Relaxed structures from a DFT study of H at the coincidence interface of Ru(0001) with TiN(001)

They can include metastable forms and reference structures, such as a clean host or a free molecule. Learned potentials proposed many of the starting structures, and made any amorphous part.

A periodic cell (HN44Ru96Ti44), relaxed in r2SCAN with the first 38 atoms held:
185
Lattice="-2.7043 9.368 0 -10.8172 0 0 -0.429 -0.5017 21.4518" pbc="T T T"
Ti -2.168 0.465 18.149
N -4.201 0.799 18.135
Ti -6.295 1.341 18.107
N -8.354 1.766 18.148
Ti -3.885 2.95 18.144
N -5.932 3.42 18.097
Ti -7.97 3.885 18.119
Ti -5.561 5.494 18.135
N -7.658 6.037 18.132
Ti -9.691 6.379 18.146
N -5.207 7.596 18.126
Ti -7.274 8.098 18.121
N -9.36 8.602 18.129
N -10.891 -0.011 18.208
Ti -10.409 2.086 18.245
N -1.807 2.53 18.185
N -10.05 4.297 18.181
Ti -12.274 4.745 18.24
N -3.506 5.061 18.154
N -11.797 6.827 18.204
Ti -3.165 7.312 18.187
Ti -11.395 8.887 18.195
Ru -6.598 -0.209 20.249
Ru -7.976 2.171 20.239
Ru -5.228 7.061 20.241
Ru -3.906 0.036 20.282
Ru -2.406 2.287 20.295
Ru -9.383 4.516 20.277
Ru -3.836 4.66 20.254
Ru -7.951 6.779 20.281
Ru -1.024 -0.087 20.388
Ru -5.298 2.245 20.419
Ru -6.622 4.506 20.42
Ru -10.725 6.883 20.445
Ru -9.309 -0.116 20.604
Ru -13.286 6.917 20.571
Ru -10.657 2.24 20.667
Ru -11.979 4.565 20.661
Ru -4.793 1.173 0.985
Ru -2.081 1.175 1.023
Ru -6.156 3.498 1.039
Ru -3.439 3.527 1.038
Ru -7.499 5.831 1.011
Ru -4.794 5.889 1.008
Ru -8.833 8.172 0.996
Ru -6.15 8.228 0.952
Ru -7.466 1.166 1.065
Ru -8.823 3.529 1.119
Ru -10.177 5.874 1.147
Ru -2.12 5.86 1.147
Ru -3.459 8.204 1.057
Ru -10.216 1.182 1.203
Ru -11.587 3.513 1.198
Ru -11.554 8.214 1.185
Ru -6.129 0.388 3.163
Ru -3.438 0.391 3.166
Ru -0.759 0.385 3.231
Ru -7.488 2.729 3.185
Ru -4.784 2.732 3.178
Ru -2.115 2.718 3.21
Ru -8.839 5.081 3.194
Ru -6.129 5.082 3.177
Ru -3.461 5.071 3.189
Ru -10.194 7.428 3.215
Ru -7.48 7.424 3.157
Ru -4.804 7.423 3.169
Ru -8.845 0.405 3.252
Ru -10.199 2.748 3.263
Ru -11.557 5.091 3.257
Ru -12.923 7.425 3.254
Ru -7.499 1.175 5.329
Ru -4.771 1.173 5.294
Ru -8.853 3.522 5.349
Ru -6.139 3.511 5.291
Ru -7.494 5.855 5.284
Ru -4.765 5.883 5.336
Ru -8.847 8.197 5.293
Ru -6.12 8.216 5.312
Ru -10.214 1.18 5.383
Ru -2.076 1.179 5.374
Ru -11.564 3.52 5.368
Ru -3.416 3.532 5.359
Ru -10.203 5.871 5.359
Ru -2.094 5.869 5.369
Ru -11.562 8.21 5.38
Ru -3.444 8.208 5.374
Ru -7.479 7.422 7.344
Ru -6.144 0.387 7.362
Ru -7.52 2.727 7.402
Ru -4.758 2.739 7.395
Ru -8.871 5.072 7.428
Ru -6.107 5.088 7.351
Ru -8.835 0.441 7.524
Ru -3.414 0.397 7.488
Ru -2.085 2.711 7.534
Ru -10.19 2.773 7.532
Ru -11.538 5.107 7.504
Ru -3.44 5.077 7.513
Ru -12.903 7.407 7.546
Ru -10.222 7.429 7.475
Ru -4.802 7.422 7.527
Ru -0.752 0.385 7.568
H -12.904 9.106 8.788
Ru -6.142 3.53 9.335
Ru -7.469 5.864 9.332
Ru -4.83 1.18 9.423
Ru -8.817 8.216 9.394
Ru -7.383 1.227 9.569
Ru -11.51 3.591 9.564
Ru -2.004 5.842 9.585
Ru -6.279 8.186 9.611
Ru -3.467 3.441 9.749
Ru -8.735 3.591 9.727
Ru -4.914 5.807 9.707
Ru -2.09 1.049 9.774
Ru -10.17 1.365 9.793
Ru -10.154 5.93 9.764
Ru -3.425 8.024 9.771
Ru -11.497 8.294 9.804
Ti -4.145 0.801 11.816
N -6.335 1.28 11.799
N -3.807 3.048 11.849
Ti -5.853 3.376 11.763
N -8.079 3.812 11.825
N -5.508 5.575 11.823
Ti -7.722 6.016 11.758
N -7.24 8.121 11.8
Ti -9.429 8.589 11.814
Ti -10.867 0.007 11.892
N -2.108 0.515 11.881
Ti -8.433 1.732 11.859
N -10.47 2.071 11.876
Ti -1.753 2.622 11.867
Ti -10.162 4.226 11.882
N -12.199 4.692 11.92
Ti -3.427 5.156 11.861
N -9.772 6.338 11.859
Ti -11.831 6.761 11.9
N -3.114 7.307 11.874
Ti -5.154 7.638 11.861
N -11.468 8.872 11.888
N -4.214 0.866 13.914
Ti -6.301 1.307 13.927
N -8.389 1.708 13.949
Ti -3.835 2.995 13.944
N -5.936 3.419 13.891
Ti -8.016 3.864 13.914
Ti -5.566 5.519 13.916
N -7.649 5.968 13.898
N -5.194 7.677 13.944
Ti -7.285 8.085 13.927
N -9.368 8.52 13.921
N -10.847 0.009 13.975
Ti -2.122 0.468 13.962
Ti -10.481 2.107 13.986
N -1.747 2.569 13.972
N -10.11 4.256 13.972
Ti -12.201 4.695 14.001
N -3.469 5.128 13.959
Ti -9.738 6.381 13.954
N -11.831 6.814 13.977
Ti -3.105 7.281 13.987
Ti -11.462 8.912 13.967
Ti -4.208 0.826 16.02
N -6.298 1.293 16.032
N -3.843 2.981 16.048
Ti -5.928 3.413 16.009
N -8.019 3.851 16.033
N -5.565 5.539 16.034
Ti -7.648 6.003 16.018
Ti -5.193 7.643 16.045
N -7.284 8.1 16.034
Ti -9.369 8.564 16.035
Ti -10.845 0.023 16.081
N -2.12 0.431 16.064
Ti -8.389 1.725 16.056
N -10.48 2.14 16.106
Ti -1.747 2.588 16.097
Ti -10.115 4.243 16.094
N -12.193 4.689 16.116
Ti -3.477 5.115 16.065
N -9.739 6.401 16.059
Ti -11.826 6.804 16.082
N -3.099 7.244 16.091
N -11.465 8.955 16.085

A periodic cell (HN44Ru96Ti44), relaxed in r2SCAN with the first 38 atoms held:
185
Lattice="-2.7043 9.368 0 -10.8172 0 0 -0.429 -0.5017 21.4518" pbc="T T T"
Ti -2.168 0.465 18.149
N -4.201 0.799 18.135
Ti -6.295 1.341 18.107
N -8.354 1.766 18.148
Ti -3.885 2.95 18.144
N -5.932 3.42 18.097
Ti -7.97 3.885 18.119
Ti -5.561 5.494 18.135
N -7.658 6.037 18.132
Ti -9.691 6.379 18.146
N -5.207 7.596 18.126
Ti -7.274 8.098 18.121
N -9.36 8.602 18.129
N -10.891 -0.011 18.208
Ti -10.409 2.086 18.245
N -1.807 2.53 18.185
N -10.05 4.297 18.181
Ti -12.274 4.745 18.24
N -3.506 5.061 18.154
N -11.797 6.827 18.204
Ti -3.165 7.312 18.187
Ti -11.395 8.887 18.195
Ru -6.598 -0.209 20.249
Ru -7.976 2.171 20.239
Ru -5.228 7.061 20.241
Ru -3.906 0.036 20.282
Ru -2.406 2.287 20.295
Ru -9.383 4.516 20.277
Ru -3.836 4.66 20.254
Ru -7.951 6.779 20.281
Ru -1.024 -0.087 20.388
Ru -5.298 2.245 20.419
Ru -6.622 4.506 20.42
Ru -10.725 6.883 20.445
Ru -9.309 -0.116 20.604
Ru -13.286 6.917 20.571
Ru -10.657 2.24 20.667
Ru -11.979 4.565 20.661
Ru -4.796 1.17 0.984
Ru -2.085 1.171 1.022
Ru -6.159 3.496 1.038
Ru -3.443 3.525 1.037
Ru -7.503 5.828 1.01
Ru -4.797 5.886 1.009
Ru -8.837 8.17 0.997
Ru -6.153 8.225 0.954
Ru -7.469 1.163 1.065
Ru -8.826 3.526 1.12
Ru -10.18 5.871 1.147
Ru -2.124 5.858 1.145
Ru -3.462 8.201 1.058
Ru -10.221 1.178 1.202
Ru -11.592 3.509 1.196
Ru -11.558 8.211 1.184
Ru -6.135 0.383 3.165
Ru -3.446 0.387 3.166
Ru -0.765 0.38 3.233
Ru -7.495 2.724 3.183
Ru -4.791 2.728 3.179
Ru -2.122 2.714 3.208
Ru -8.846 5.076 3.194
Ru -6.136 5.077 3.179
Ru -3.467 5.066 3.189
Ru -10.201 7.424 3.213
Ru -7.487 7.42 3.16
Ru -4.811 7.418 3.17
Ru -8.853 0.4 3.252
Ru -10.206 2.741 3.26
Ru -11.563 5.086 3.253
Ru -12.93 7.421 3.252
Ru -7.511 1.166 5.329
Ru -4.78 1.169 5.294
Ru -8.864 3.515 5.347
Ru -6.147 3.505 5.291
Ru -7.505 5.849 5.284
Ru -4.775 5.874 5.333
Ru -8.86 8.188 5.294
Ru -6.135 8.209 5.313
Ru -10.224 1.169 5.384
Ru -2.087 1.175 5.373
Ru -11.576 3.512 5.363
Ru -3.427 3.526 5.356
Ru -10.215 5.865 5.357
Ru -2.103 5.862 5.366
Ru -11.577 8.206 5.379
Ru -3.448 8.201 5.378
Ru -7.495 7.41 7.349
Ru -6.153 0.381 7.356
Ru -7.531 2.72 7.391
Ru -4.768 2.728 7.404
Ru -8.883 5.066 7.421
Ru -6.118 5.079 7.354
Ru -8.878 0.42 7.547
Ru -3.453 0.399 7.478
Ru -2.096 2.714 7.529
Ru -10.204 2.759 7.525
Ru -11.547 5.091 7.501
Ru -3.454 5.067 7.515
Ru -10.248 7.424 7.469
Ru -4.812 7.388 7.501
Ru -0.726 0.377 7.572
Ru -12.91 7.419 7.561
H -4.789 8.819 8.796
Ru -6.163 3.519 9.337
Ru -7.485 5.85 9.334
Ru -4.867 1.178 9.441
Ru -8.856 8.21 9.382
Ru -7.424 1.21 9.538
Ru -11.515 3.568 9.562
Ru -2.012 5.837 9.575
Ru -10.166 1.316 9.723
Ru -3.477 3.44 9.749
Ru -8.759 3.581 9.721
Ru -4.923 5.791 9.726
Ru -6.347 8.18 9.703
Ru -2.087 1.087 9.8
Ru -10.168 5.915 9.762
Ru -3.388 8.026 9.788
Ru -11.536 8.299 9.755
Ti -4.133 0.82 11.823
N -6.318 1.291 11.8
Ti -5.842 3.39 11.766
N -8.076 3.82 11.818
N -5.501 5.578 11.83
Ti -7.716 6.031 11.754
N -7.221 8.13 11.798
Ti -9.433 8.605 11.796
Ti -10.853 0.025 11.882
N -2.095 0.529 11.892
Ti -8.427 1.744 11.854
N -10.464 2.081 11.879
Ti -1.743 2.637 11.883
N -3.801 3.056 11.856
Ti -10.16 4.23 11.882
N -12.195 4.701 11.935
Ti -3.417 5.157 11.864
N -9.769 6.35 11.851
Ti -11.827 6.767 11.897
N -3.105 7.317 11.875
Ti -5.134 7.631 11.871
N -11.466 8.88 11.873
N -4.207 0.871 13.917
Ti -6.298 1.308 13.925
N -8.384 1.714 13.944
N -5.932 3.424 13.892
Ti -8.012 3.87 13.911
Ti -5.561 5.524 13.92
N -7.646 5.973 13.898
Ti -9.733 6.393 13.949
N -5.187 7.681 13.948
Ti -7.282 8.093 13.921
N -9.362 8.527 13.915
N -10.838 0.015 13.975
Ti -2.114 0.47 13.961
Ti -10.473 2.11 13.989
N -1.741 2.576 13.98
Ti -3.831 3 13.952
N -10.105 4.264 13.973
Ti -12.195 4.707 14.007
N -3.464 5.133 13.963
N -11.825 6.822 13.974
Ti -3.095 7.289 13.989
Ti -11.456 8.918 13.968
Ti -4.206 0.829 16.021
N -6.295 1.296 16.032
Ti -5.927 3.415 16.009
N -8.017 3.854 16.032
N -5.563 5.542 16.035
Ti -7.647 6.005 16.018
Ti -5.19 7.646 16.046
N -7.281 8.102 16.03
Ti -9.366 8.567 16.034
Ti -10.841 0.025 16.083
N -2.116 0.434 16.064
Ti -8.386 1.727 16.053
N -10.477 2.143 16.109
Ti -1.743 2.59 16.099
N -3.841 2.983 16.05
Ti -10.111 4.246 16.094
N -12.19 4.692 16.119
Ti -3.475 5.117 16.067
N -9.737 6.404 16.058
Ti -11.822 6.809 16.08
N -3.096 7.247 16.091
N -11.461 8.958 16.086

A periodic cell (HN44Ru96Ti44), relaxed in r2SCAN with the first 38 atoms held:
185
Lattice="-2.7043 9.368 0 -10.8172 0 0 -0.429 -0.5017 21.4518" pbc="T T T"
Ti -2.168 0.465 18.149
N -4.201 0.799 18.135
Ti -6.295 1.341 18.107
N -8.354 1.766 18.148
Ti -3.885 2.95 18.144
N -5.932 3.42 18.097
Ti -7.97 3.885 18.119
Ti -5.561 5.494 18.135
N -7.658 6.037 18.132
Ti -9.691 6.379 18.146
N -5.207 7.596 18.126
Ti -7.274 8.098 18.121
N -9.36 8.602 18.129
N -10.891 -0.011 18.208
Ti -10.409 2.086 18.245
N -1.807 2.53 18.185
N -10.05 4.297 18.181
Ti -12.274 4.745 18.24
N -3.506 5.061 18.154
N -11.797 6.827 18.204
Ti -3.165 7.312 18.187
Ti -11.395 8.887 18.195
Ru -6.598 -0.209 20.249
Ru -7.976 2.171 20.239
Ru -5.228 7.061 20.241
Ru -3.906 0.036 20.282
Ru -2.406 2.287 20.295
Ru -9.383 4.516 20.277
Ru -3.836 4.66 20.254
Ru -7.951 6.779 20.281
Ru -1.024 -0.087 20.388
Ru -5.298 2.245 20.419
Ru -6.622 4.506 20.42
Ru -10.725 6.883 20.445
Ru -9.309 -0.116 20.604
Ru -13.286 6.917 20.571
Ru -10.657 2.24 20.667
Ru -11.979 4.565 20.661
Ru -4.795 1.172 0.984
Ru -2.083 1.173 1.022
Ru -6.158 3.496 1.038
Ru -3.441 3.526 1.038
Ru -7.501 5.829 1.012
Ru -4.796 5.887 1.009
Ru -8.835 8.171 0.998
Ru -6.152 8.226 0.954
Ru -7.468 1.165 1.065
Ru -8.825 3.528 1.12
Ru -10.18 5.872 1.148
Ru -2.121 5.859 1.147
Ru -3.46 8.203 1.056
Ru -10.218 1.181 1.202
Ru -11.59 3.511 1.198
Ru -11.556 8.212 1.185
Ru -6.133 0.385 3.162
Ru -3.442 0.388 3.166
Ru -0.762 0.381 3.231
Ru -7.493 2.727 3.182
Ru -4.789 2.729 3.178
Ru -2.118 2.714 3.209
Ru -8.845 5.079 3.196
Ru -6.134 5.08 3.177
Ru -3.466 5.068 3.189
Ru -10.198 7.425 3.216
Ru -7.484 7.422 3.16
Ru -4.809 7.422 3.168
Ru -8.85 0.402 3.251
Ru -10.202 2.744 3.261
Ru -11.56 5.088 3.257
Ru -12.926 7.424 3.253
Ru -7.504 1.17 5.328
Ru -4.778 1.17 5.29
Ru -8.859 3.517 5.349
Ru -6.145 3.508 5.287
Ru -7.501 5.85 5.285
Ru -4.773 5.882 5.331
Ru -8.855 8.193 5.294
Ru -6.125 8.213 5.317
Ru -10.218 1.172 5.383
Ru -2.08 1.169 5.372
Ru -11.567 3.514 5.363
Ru -3.425 3.525 5.355
Ru -10.214 5.868 5.366
Ru -2.097 5.87 5.363
Ru -11.571 8.21 5.383
Ru -3.445 8.208 5.378
Ru -6.113 5.084 7.35
Ru -7.486 7.414 7.345
Ru -6.147 0.384 7.359
Ru -7.522 2.726 7.396
Ru -4.773 2.729 7.393
Ru -8.882 5.066 7.426
Ru -8.865 0.426 7.548
Ru -3.425 0.393 7.49
Ru -2.085 2.68 7.514
Ru -10.194 2.764 7.532
Ru -11.533 5.108 7.508
Ru -3.466 5.09 7.487
Ru -10.235 7.43 7.481
Ru -4.803 7.418 7.527
Ru -0.737 0.37 7.596
Ru -12.905 7.43 7.562
H -2.253 4.197 8.732
Ru -6.147 3.527 9.338
Ru -7.476 5.853 9.33
Ru -4.845 1.169 9.428
Ru -8.822 8.216 9.393
Ru -7.406 1.218 9.55
Ru -11.451 3.586 9.61
Ru -1.991 5.9 9.617
Ru -6.291 8.18 9.612
Ru -10.173 1.308 9.712
Ru -8.748 3.575 9.734
Ru -4.924 5.815 9.719
Ru -3.408 8.069 9.718
Ru -2.086 1.021 9.769
Ru -3.514 3.411 9.809
Ru -10.145 5.93 9.776
Ru -11.533 8.303 9.755
Ti -4.147 0.803 11.822
N -6.328 1.286 11.803
Ti -5.861 3.383 11.773
N -8.073 3.813 11.823
N -5.505 5.582 11.825
Ti -7.71 6.04 11.756
N -7.234 8.126 11.802
Ti -9.434 8.597 11.805
Ti -10.852 0.011 11.884
N -2.104 0.516 11.88
Ti -8.435 1.729 11.855
N -10.468 2.072 11.871
Ti -1.744 2.616 11.865
N -3.809 3.045 11.869
Ti -10.15 4.233 11.89
N -12.195 4.696 11.918
Ti -3.425 5.164 11.861
N -9.767 6.349 11.861
Ti -11.821 6.773 11.909
N -3.108 7.314 11.867
Ti -5.14 7.649 11.859
N -11.469 8.878 11.877
N -4.211 0.867 13.916
Ti -6.302 1.307 13.927
N -8.388 1.711 13.946
Ti -3.834 2.996 13.939
N -5.935 3.423 13.895
Ti -8.013 3.868 13.912
Ti -5.563 5.526 13.916
N -7.646 5.972 13.899
N -5.189 7.681 13.943
Ti -7.282 8.09 13.929
N -9.366 8.525 13.919
N -10.842 0.011 13.972
Ti -2.117 0.469 13.962
Ti -10.478 2.108 13.986
N -1.745 2.571 13.973
N -10.108 4.26 13.976
Ti -12.199 4.697 13.999
N -3.466 5.131 13.96
Ti -9.733 6.388 13.955
N -11.828 6.818 13.978
Ti -3.101 7.285 13.986
Ti -11.461 8.916 13.973
Ti -4.207 0.827 16.021
N -6.297 1.295 16.033
N -3.842 2.982 16.047
Ti -5.928 3.415 16.009
N -8.017 3.853 16.033
N -5.563 5.541 16.035
Ti -7.646 6.005 16.019
Ti -5.19 7.645 16.044
N -7.283 8.101 16.034
Ti -9.368 8.566 16.035
Ti -10.844 0.024 16.08
N -2.118 0.432 16.064
Ti -8.389 1.725 16.054
N -10.479 2.141 16.107
Ti -1.744 2.588 16.098
Ti -10.112 4.244 16.094
N -12.192 4.69 16.116
Ti -3.476 5.117 16.066
N -9.738 6.402 16.06
Ti -11.825 6.806 16.079
N -3.097 7.245 16.091
N -11.463 8.957 16.087

A periodic cell (HN44Ru96Ti44), relaxed in r2SCAN with the first 38 atoms held:
185
Lattice="-2.7043 9.368 0 -10.8172 0 0 -0.429 -0.5017 21.4518" pbc="T T T"
Ti -2.168 0.465 18.149
N -4.201 0.799 18.135
Ti -6.295 1.341 18.107
N -8.354 1.766 18.148
Ti -3.885 2.95 18.144
N -5.932 3.42 18.097
Ti -7.97 3.885 18.119
Ti -5.561 5.494 18.135
N -7.658 6.037 18.132
Ti -9.691 6.379 18.146
N -5.207 7.596 18.126
Ti -7.274 8.098 18.121
N -9.36 8.602 18.129
N -10.891 -0.011 18.208
Ti -10.409 2.086 18.245
N -1.807 2.53 18.185
N -10.05 4.297 18.181
Ti -12.274 4.745 18.24
N -3.506 5.061 18.154
N -11.797 6.827 18.204
Ti -3.165 7.312 18.187
Ti -11.395 8.887 18.195
Ru -6.598 -0.209 20.249
Ru -7.976 2.171 20.239
Ru -5.228 7.061 20.241
Ru -3.906 0.036 20.282
Ru -2.406 2.287 20.295
Ru -9.383 4.516 20.277
Ru -3.836 4.66 20.254
Ru -7.951 6.779 20.281
Ru -1.024 -0.087 20.388
Ru -5.298 2.245 20.419
Ru -6.622 4.506 20.42
Ru -10.725 6.883 20.445
Ru -9.309 -0.116 20.604
Ru -13.286 6.917 20.571
Ru -10.657 2.24 20.667
Ru -11.979 4.565 20.661
Ru -4.795 1.174 0.985
Ru -2.082 1.176 1.025
Ru -6.158 3.499 1.039
Ru -3.441 3.529 1.036
Ru -7.501 5.832 1.012
Ru -4.795 5.89 1.01
Ru -8.836 8.173 0.998
Ru -6.152 8.23 0.952
Ru -7.468 1.168 1.065
Ru -8.826 3.531 1.12
Ru -10.179 5.875 1.148
Ru -2.12 5.863 1.148
Ru -3.461 8.204 1.056
Ru -10.218 1.183 1.204
Ru -11.589 3.514 1.199
Ru -11.556 8.216 1.185
Ru -6.133 0.39 3.162
Ru -3.442 0.393 3.166
Ru -0.762 0.386 3.232
Ru -7.493 2.732 3.185
Ru -4.788 2.735 3.179
Ru -2.119 2.721 3.21
Ru -8.844 5.083 3.198
Ru -6.133 5.085 3.179
Ru -3.466 5.075 3.189
Ru -10.197 7.431 3.215
Ru -7.484 7.427 3.159
Ru -4.808 7.426 3.17
Ru -8.848 0.407 3.252
Ru -10.202 2.749 3.264
Ru -11.56 5.094 3.258
Ru -12.926 7.428 3.255
Ru -7.505 1.178 5.331
Ru -4.777 1.178 5.291
Ru -6.143 3.513 5.292
Ru -7.501 5.858 5.286
Ru -4.767 5.888 5.34
Ru -8.853 8.201 5.295
Ru -6.125 8.219 5.312
Ru -10.215 1.181 5.385
Ru -2.082 1.18 5.373
Ru -11.568 3.528 5.366
Ru -8.861 3.524 5.353
Ru -3.425 3.537 5.352
Ru -10.21 5.877 5.364
Ru -2.096 5.874 5.37
Ru -11.569 8.217 5.382
Ru -3.446 8.211 5.376
Ru -6.113 5.091 7.349
Ru -7.483 7.425 7.345
Ru -6.145 0.396 7.362
Ru -7.527 2.732 7.402
Ru -4.761 2.745 7.397
Ru -8.878 5.076 7.43
Ru -8.861 0.431 7.547
Ru -3.43 0.395 7.481
Ru -2.111 2.737 7.513
Ru -10.189 2.79 7.538
Ru -11.539 5.111 7.511
Ru -3.444 5.075 7.51
Ru -10.234 7.441 7.483
Ru -4.803 7.433 7.529
Ru -0.732 0.35 7.569
Ru -12.909 7.438 7.564
H -0.853 1.923 8.759
Ru -6.146 3.535 9.337
Ru -7.469 5.864 9.33
Ru -4.831 1.184 9.425
Ru -8.819 8.228 9.393
Ru -7.403 1.221 9.552
Ru -11.502 3.65 9.648
Ru -2.013 5.869 9.577
Ru -6.294 8.185 9.615
Ru -8.734 3.596 9.739
Ru -4.907 5.814 9.703
Ru -3.405 8.051 9.732
Ru -2.109 1.013 9.814
Ru -10.134 1.32 9.765
Ru -3.494 3.451 9.757
Ru -10.146 5.944 9.769
Ru -11.53 8.315 9.754
Ti -4.158 0.797 11.828
N -6.329 1.28 11.806
Ti -5.852 3.373 11.768
N -8.069 3.81 11.827
N -5.504 5.577 11.82
Ti -7.71 6.027 11.757
N -7.238 8.118 11.804
Ti -9.436 8.585 11.806
Ti -10.852 0.006 11.88
N -2.108 0.502 11.89
Ti -8.426 1.73 11.865
N -10.465 2.071 11.88
Ti -1.762 2.605 11.878
N -3.807 3.045 11.854
Ti -10.142 4.225 11.891
N -12.186 4.671 11.871
Ti -3.426 5.158 11.858
N -9.769 6.343 11.858
Ti -11.831 6.764 11.894
N -3.11 7.308 11.868
Ti -5.145 7.641 11.859
N -11.469 8.868 11.877
N -4.213 0.863 13.919
Ti -6.302 1.302 13.931
N -8.387 1.706 13.95
Ti -3.834 2.995 13.943
N -5.934 3.419 13.893
Ti -8.011 3.866 13.915
Ti -5.561 5.521 13.915
N -7.646 5.967 13.899
N -5.19 7.675 13.943
Ti -7.284 8.083 13.93
N -9.367 8.519 13.92
N -10.843 0.005 13.973
Ti -2.118 0.46 13.962
Ti -10.478 2.102 13.986
N -1.746 2.566 13.974
N -10.107 4.255 13.975
Ti -12.195 4.692 13.988
N -3.464 5.125 13.955
Ti -9.737 6.383 13.951
N -11.828 6.811 13.97
Ti -3.1 7.279 13.985
Ti -11.462 8.908 13.971
Ti -4.209 0.825 16.021
N -6.297 1.292 16.034
N -3.842 2.98 16.048
Ti -5.926 3.413 16.009
N -8.017 3.851 16.033
N -5.563 5.539 16.034
Ti -7.646 6.003 16.019
Ti -5.19 7.641 16.044
N -7.283 8.099 16.035
Ti -9.369 8.562 16.035
Ti -10.841 0.021 16.083
N -2.118 0.43 16.063
Ti -8.388 1.723 16.055
N -10.479 2.139 16.107
Ti -1.746 2.588 16.094
Ti -10.113 4.243 16.092
N -12.192 4.688 16.109
Ti -3.474 5.114 16.062
N -9.738 6.4 16.058
Ti -11.825 6.801 16.076
N -3.097 7.243 16.09
N -11.464 8.954 16.086
